Relaxed structures from a DFT study of these cases:
- a parallel bilayer of H-MoTe2 in AbA BcB stacking; under a vertical pressure of 2 GPa, sites lettered from the bottom, anions in capitals
- a parallel bilayer of H-MoTe2 midway between AbA BcB and AbA CaC stacking; under a vertical pressure of 2 GPa, sites lettered from the bottom, anions in capitals
- a parallel bilayer of H-MoTe2 in AbA AbA stacking; under a vertical pressure of 2 GPa, sites lettered from the bottom, anions in capitals
- a parallel bilayer of H-MoTe2 sliding from AbA BcB to AbA CaC stacking; under a vertical pressure of 2 GPa, sites lettered from the bottom, anions in capitals
- a parallel bilayer of H-MoTe2 with its upper layer shifted 1/6 of the cell's long diagonal from AbA AbA stacking; under a vertical pressure of 2 GPa, sites lettered from the bottom, anions in capitals
- a parallel bilayer of H-MoTe2 with its upper layer shifted 5/12 of the cell's long diagonal from AbA AbA stacking; under a vertical pressure of 2 GPa, sites lettered from the bottom, anions in capitals

They can include metastable forms, forms that only their symmetry keeps from distorting, and reference structures, such as a clean host or a free molecule. Many lattices were held, and may come from another functional.

A free-standing sheet (2 Mo and 4 Te atoms), relaxed in r2SCAN+rVV10 under a vertical pressure of 2 GPa:
6
Lattice="3.0624 -1.7681 0 3.0624 1.7681 0 0 0 25" pbc="T T F"
Te 0 0 6.943
Mo 2.042 0 8.731
Te 0 0 10.523
Te 0 0 14.477
Mo 2.042 0 16.269
Te 0 0 18.057

A free-standing sheet (2 Mo and 4 Te atoms), relaxed in r2SCAN+rVV10 with the layers' lateral shift held under a vertical pressure of 2 GPa:
6
Lattice="3.0624 -1.7681 0 3.0624 1.7681 0 0 0 25" pbc="T T F"
Te 0.008 0 7.08
Mo 2.042 0 8.868
Te 6.116 0 10.66
Te 1.029 0 14.341
Mo 3.062 0 16.132
Te 1.013 0 17.92

A free-standing sheet (2 Mo and 4 Te atoms), relaxed in r2SCAN+rVV10 under a vertical pressure of 2 GPa:
6
Lattice="3.0624 -1.7681 0 3.0624 1.7681 0 0 0 25" pbc="T T F"
Te 0 0 7.27
Mo 2.042 0 9.057
Te 0 0 10.849
Te 2.042 0 14.152
Mo 4.083 0 15.941
Te 2.042 0 17.73

A free-standing sheet (2 Mo and 4 Te atoms), relaxed in r2SCAN+rVV10 with the layers' lateral shift held under a vertical pressure of 2 GPa:
6
Lattice="3.0624 -1.7681 0 3.0624 1.7681 0 0 0 25" pbc="T T F"
Te 6.121 0 7.237
Mo 2.042 0 9.024
Te 0.004 0 10.816
Te 2.549 0 14.185
Mo 4.594 0 15.975
Te 2.555 0 17.763

A free-standing sheet (2 Mo and 4 Te atoms), relaxed in r2SCAN+rVV10 with the layers' lateral shift held under a vertical pressure of 2 GPa:
6
Lattice="3.0624 -1.7681 0 3.0624 1.7681 0 0 0 25" pbc="T T F"
Te -0.001 0 7.207
Mo 2.042 0 8.996
Te 0 0 10.786
Te 3.063 0 14.214
Mo 5.104 0 16.004
Te 3.062 0 17.793

A free-standing sheet (2 Mo and 4 Te atoms), relaxed in rev-vdW-DF2 under a vertical pressure of 2 GPa:
6
Lattice="3.0509 -1.7614 0 3.0509 1.7614 0 0 0 25" pbc="T T F"
Te 0 0 6.941
Mo 2.034 0 8.747
Te 0 0 10.558
Te 0 0 14.442
Mo 2.034 0 16.253
Te 0 0 18.059

A free-standing sheet (2 Mo and 4 Te atoms), relaxed in rev-vdW-DF2 with the layers' lateral shift held under a vertical pressure of 2 GPa:
6
Lattice="3.0509 -1.7614 0 3.0509 1.7614 0 0 0 25" pbc="T T F"
Te 0.008 0 7.08
Mo 2.035 0 8.886
Te 6.093 0 10.696
Te 1.026 0 14.304
Mo 3.05 0 16.114
Te 1.009 0 17.92

A free-standing sheet (2 Mo and 4 Te atoms), relaxed in rev-vdW-DF2 under a vertical pressure of 2 GPa:
6
Lattice="3.0509 -1.7614 0 3.0509 1.7614 0 0 0 25" pbc="T T F"
Te 0 0 7.288
Mo 2.034 0 9.092
Te 0 0 10.903
Te 2.034 0 14.099
Mo 4.068 0 15.906
Te 2.034 0 17.712

A free-standing sheet (2 Mo and 4 Te atoms), relaxed in rev-vdW-DF2 with the layers' lateral shift held under a vertical pressure of 2 GPa:
6
Lattice="3.0509 -1.7614 0 3.0509 1.7614 0 0 0 25" pbc="T T F"
Te 6.097 0 7.249
Mo 2.034 0 9.054
Te 0.004 0 10.865
Te 2.539 0 14.137
Mo 4.577 0 15.945
Te 2.546 0 17.751

A free-standing sheet (2 Mo and 4 Te atoms), relaxed in rev-vdW-DF2 with the layers' lateral shift held under a vertical pressure of 2 GPa:
6
Lattice="3.0509 -1.7614 0 3.0509 1.7614 0 0 0 25" pbc="T T F"
Te 6.101 0 7.218
Mo 2.034 0 9.023
Te 0.001 0 10.833
Te 3.051 0 14.167
Mo 5.085 0 15.977
Te 3.05 0 17.782

A free-standing sheet (2 Mo and 4 Te atoms), relaxed in optB86b-vdW under a vertical pressure of 2 GPa:
6
Lattice="3.047 -1.7592 0 3.047 1.7592 0 0 0 25" pbc="T T F"
Te 0 0 6.939
Mo 2.031 0 8.745
Te 0 0 10.557
Te 0 0 14.443
Mo 2.031 0 16.255
Te 0 0 18.061

A free-standing sheet (2 Mo and 4 Te atoms), relaxed in optB86b-vdW with the layers' lateral shift held under a vertical pressure of 2 GPa:
6
Lattice="3.047 -1.7592 0 3.047 1.7592 0 0 0 25" pbc="T T F"
Te 0.008 0 7.077
Mo 2.032 0 8.883
Te 6.085 0 10.695
Te 1.024 0 14.306
Mo 3.046 0 16.117
Te 1.008 0 17.923

A free-standing sheet (2 Mo and 4 Te atoms), relaxed in optB86b-vdW under a vertical pressure of 2 GPa:
6
Lattice="3.047 -1.7592 0 3.047 1.7592 0 0 0 25" pbc="T T F"
Te 0 0 7.285
Mo 2.031 0 9.089
Te 0 0 10.902
Te 2.031 0 14.1
Mo 4.063 0 15.908
Te 2.031 0 17.716

A free-standing sheet (2 Mo and 4 Te atoms), relaxed in optB86b-vdW with the layers' lateral shift held under a vertical pressure of 2 GPa:
6
Lattice="3.047 -1.7592 0 3.047 1.7592 0 0 0 25" pbc="T T F"
Te 6.09 0 7.246
Mo 2.031 0 9.051
Te 0.004 0 10.863
Te 2.536 0 14.139
Mo 4.571 0 15.948
Te 2.542 0 17.755

A free-standing sheet (2 Mo and 4 Te atoms), relaxed in optB86b-vdW with the layers' lateral shift held under a vertical pressure of 2 GPa:
6
Lattice="3.047 -1.7592 0 3.047 1.7592 0 0 0 25" pbc="T T F"
Te 6.093 0 7.214
Mo 2.032 0 9.02
Te 0.001 0 10.831
Te 3.048 0 14.169
Mo 5.079 0 15.98
Te 3.046 0 17.786

A free-standing sheet (2 Mo and 4 Te atoms), relaxed in LDA under a vertical pressure of 2 GPa:
6
Lattice="3.0005 -1.7324 0 3.0005 1.7324 0 0 0 25" pbc="T T F"
Te 0 0 6.978
Mo 2 0 8.77
Te 0 0 10.566
Te 0 0 14.434
Mo 2 0 16.23
Te 0 0 18.022

A free-standing sheet (2 Mo and 4 Te atoms), relaxed in LDA with the layers' lateral shift held under a vertical pressure of 2 GPa:
6
Lattice="3.0005 -1.7324 0 3.0005 1.7324 0 0 0 25" pbc="T T F"
Te 0.008 0 7.129
Mo 2.001 0 8.92
Te 5.993 0 10.717
Te 1.008 0 14.284
Mo 3 0 16.08
Te 0.993 0 17.871

A free-standing sheet (2 Mo and 4 Te atoms), relaxed in LDA under a vertical pressure of 2 GPa:
6
Lattice="3.0005 -1.7324 0 3.0005 1.7324 0 0 0 25" pbc="T T F"
Te 0 0 7.36
Mo 2 0 9.149
Te 0 0 10.948
Te 2 0 14.055
Mo 4.001 0 15.848
Te 2 0 17.641

A free-standing sheet (2 Mo and 4 Te atoms), relaxed in LDA with the layers' lateral shift held under a vertical pressure of 2 GPa:
6
Lattice="3.0005 -1.7324 0 3.0005 1.7324 0 0 0 25" pbc="T T F"
Te 5.996 0 7.316
Mo 2 0 9.106
Te 0.005 0 10.904
Te 2.497 0 14.098
Mo 4.501 0 15.892
Te 2.504 0 17.684

A free-standing sheet (2 Mo and 4 Te atoms), relaxed in LDA with the layers' lateral shift held under a vertical pressure of 2 GPa:
6
Lattice="3.0005 -1.7324 0 3.0005 1.7324 0 0 0 25" pbc="T T F"
Te 6 0 7.28
Mo 2.001 0 9.071
Te 0.001 0 10.867
Te 3.001 0 14.133
Mo 5.001 0 15.929
Te 2.999 0 17.72

A free-standing sheet (2 Mo and 4 Te atoms), relaxed in r2SCAN+rVV10 with the layers' lateral shift held under a vertical pressure of 2 GPa:
6
Lattice="3.0624 -1.7681 0 3.0624 1.7681 0 0 0 25" pbc="T T F"
Te 3.062 1.76 7.154
Mo 2.042 -0.001 8.942
Te 3.063 -1.759 10.733
Te 3.063 0.433 14.267
Mo 5.104 0.443 16.058
Te 3.062 0.45 17.846
